Relaxed surfaces of Sc3RhS6 (C2/c)

Miller indices refer to the conventional cell with roughly a = 7.3 Å, b = 21.2 Å, c = 6.3 Å, beta = 125.4°. A slab's termination, or an adsorbate's site, needn't be the most stable one. Unless it was free, the lattice is the bulk crystal's, which may come from another functional.

A (010) slab (2 Rh, 12 S and 6 Sc atoms), relaxed in r2SCAN+rVV10:
20
Lattice="6.3053 0 0 2.0536 5.9521 0 0 0 23.6914" pbc="T T F"
S 4.873 0.052 7.498
S 2.459 2.924 7.498
Sc 0.513 1.488 7.797
Sc 3.666 1.488 9.225
Sc 1.54 4.464 9.305
S 5.748 2.993 9.384
S 3.638 5.935 9.384
Rh 0.513 1.488 10.942
S 4.811 0.157 11.077
S 2.521 2.819 11.077
S 1.658 0.157 12.614
S 5.674 2.819 12.614
Rh 3.666 1.488 12.749
S 2.595 2.993 14.307
S 6.791 5.935 14.307
Sc 4.693 4.464 14.387
Sc 0.513 1.488 14.466
Sc 3.666 1.488 15.895
S 1.72 0.052 16.194
S 5.612 2.924 16.194

A (010) slab with H added as an adsorbate (1 H, 2 Rh, 12 S and 6 Sc atoms, net moment 1 μB), relaxed in r2SCAN+rVV10 with the first 10 atoms held:
21
Lattice="2.0536 5.9521 0 -6.3053 0 0 0 0 23.6914" pbc="T T F"
S -1.432 0.052 6.248
S -3.846 2.924 6.248
Sc 0.513 1.488 6.547
Sc -2.639 1.488 7.975
S -0.558 2.993 8.134
Sc 1.54 4.464 8.055
S -2.667 5.935 8.134
Rh 0.513 1.488 9.692
S -1.495 0.157 9.827
S -3.784 2.819 9.827
S -4.574 0.083 11.297
S -0.607 2.759 11.426
Rh -2.554 1.352 11.68
Sc -1.543 4.505 12.996
Sc -5.671 1.35 13.097
S -3.625 2.932 13.18
S 0.671 5.715 13.318
Sc -2.61 1.326 14.659
S -0.616 2.849 14.964
S -2.481 5.913 14.969
H 0.146 3.394 15.918

A (010) slab with H added as an adsorbate (1 H, 2 Rh, 12 S and 6 Sc atoms, net moment 1 μB), relaxed in r2SCAN+rVV10 with the first 10 atoms held:
21
Lattice="2.0536 5.9521 0 -6.3053 0 0 0 0 23.6914" pbc="T T F"
S -1.432 0.052 6.248
S -3.846 2.924 6.248
Sc 0.513 1.488 6.547
Sc -2.639 1.488 7.975
S -0.558 2.993 8.134
Sc 1.54 4.464 8.055
S -2.667 5.935 8.134
Rh 0.513 1.488 9.692
S -1.495 0.157 9.827
S -3.784 2.819 9.827
S -4.636 0.196 11.396
S -0.642 2.781 11.397
Rh -2.639 1.489 11.687
Sc -1.609 4.467 12.945
Sc -5.786 1.492 13.2
S -3.779 3.074 13.249
S 0.56 5.863 13.25
Sc -2.634 1.494 14.652
S -0.745 3.04 15.083
S -2.465 5.893 15.086
H -1.607 4.47 15.212

A (010) slab with H added as an adsorbate (1 H, 2 Rh, 12 S and 6 Sc atoms, net moment 1 μB), relaxed in r2SCAN+rVV10 with the first 10 atoms held:
21
Lattice="2.0536 5.9521 0 -6.3053 0 0 0 0 23.6914" pbc="T T F"
S -1.432 0.052 6.248
S -3.846 2.924 6.248
Sc 0.513 1.488 6.547
Sc -2.639 1.488 7.975
S -0.558 2.993 8.134
Sc 1.54 4.464 8.055
S -2.667 5.935 8.134
Rh 0.513 1.488 9.692
S -1.495 0.157 9.827
S -3.784 2.819 9.827
S -4.674 0.22 11.396
S -0.68 2.86 11.354
Rh -2.664 1.503 11.516
S -1.642 0.013 13.075
Sc -1.653 4.501 13.093
Sc 0.391 1.503 13.201
S -4.003 3.335 13.396
H -4.429 3.994 14.509
Sc -2.737 1.54 14.605
S -4.649 0.107 14.943
S -0.796 2.956 14.945

A (010) slab with H added as an adsorbate (1 H, 2 Rh, 12 S and 6 Sc atoms, net moment 1 μB), relaxed in r2SCAN+rVV10 with the first 10 atoms held:
21
Lattice="2.0536 5.9521 0 -6.3053 0 0 0 0 23.6914" pbc="T T F"
S -1.432 0.052 6.248
S -3.846 2.924 6.248
Sc 0.513 1.488 6.547
Sc -2.639 1.488 7.975
S -0.558 2.993 8.134
Sc 1.54 4.464 8.055
S -2.667 5.935 8.134
Rh 0.513 1.488 9.692
S -1.495 0.157 9.827
S -3.784 2.819 9.827
S -4.633 0.152 11.329
S -0.694 2.863 11.387
Rh -2.726 1.566 11.672
Sc -5.716 1.506 13.039
Sc -1.645 4.541 13.033
S -1.567 0.034 13.162
S -3.813 3.19 13.331
Sc -2.72 1.512 14.663
S -4.676 0.124 14.932
S -0.832 3.107 15.281
H 0.255 2.298 15.383

A (010) slab with H added as an adsorbate (1 H, 2 Rh, 12 S and 6 Sc atoms, net moment 1 μB), relaxed in r2SCAN+rVV10 with the first 10 atoms held:
21
Lattice="2.0536 5.9521 0 -6.3053 0 0 0 0 23.6914" pbc="T T F"
S -1.432 0.052 6.248
S -3.846 2.924 6.248
Sc 0.513 1.488 6.547
Sc -2.639 1.488 7.975
S -0.558 2.993 8.134
Sc 1.54 4.464 8.055
S -2.667 5.935 8.134
Rh 0.513 1.488 9.692
S -1.495 0.157 9.827
S -3.784 2.819 9.827
S -4.639 0.139 11.337
S -0.637 2.81 11.384
Rh -2.643 1.481 11.508
S -3.736 2.959 13.088
Sc -1.668 4.454 13.095
S 0.455 5.907 13.08
Sc -5.815 1.415 13.176
Sc -2.686 1.443 14.697
S -4.634 0.007 14.942
S -0.585 2.985 14.954
H -1.464 2.444 16.032

A (010) slab (2 Rh, 12 S and 6 Sc atoms), relaxed in r2SCAN+rVV10 with the first 10 atoms held:
20
Lattice="2.0536 5.9521 0 -6.3053 0 0 0 0 23.6914" pbc="T T F"
S -1.432 0.052 6.248
S -3.846 2.924 6.248
Sc 0.513 1.488 6.547
Sc -2.639 1.488 7.975
S -0.558 2.993 8.134
Sc 1.54 4.464 8.055
S -2.667 5.935 8.134
Rh 0.513 1.488 9.692
S -1.495 0.157 9.827
S -3.784 2.819 9.827
S -4.647 0.158 11.364
S -0.631 2.821 11.363
Rh -2.64 1.49 11.499
S -3.713 2.991 13.054
Sc -1.614 4.457 13.136
S 0.481 5.934 13.057
Sc 0.508 1.483 13.216
Sc -2.645 1.486 14.645
S -4.589 0.05 14.943
S -0.697 2.921 14.944
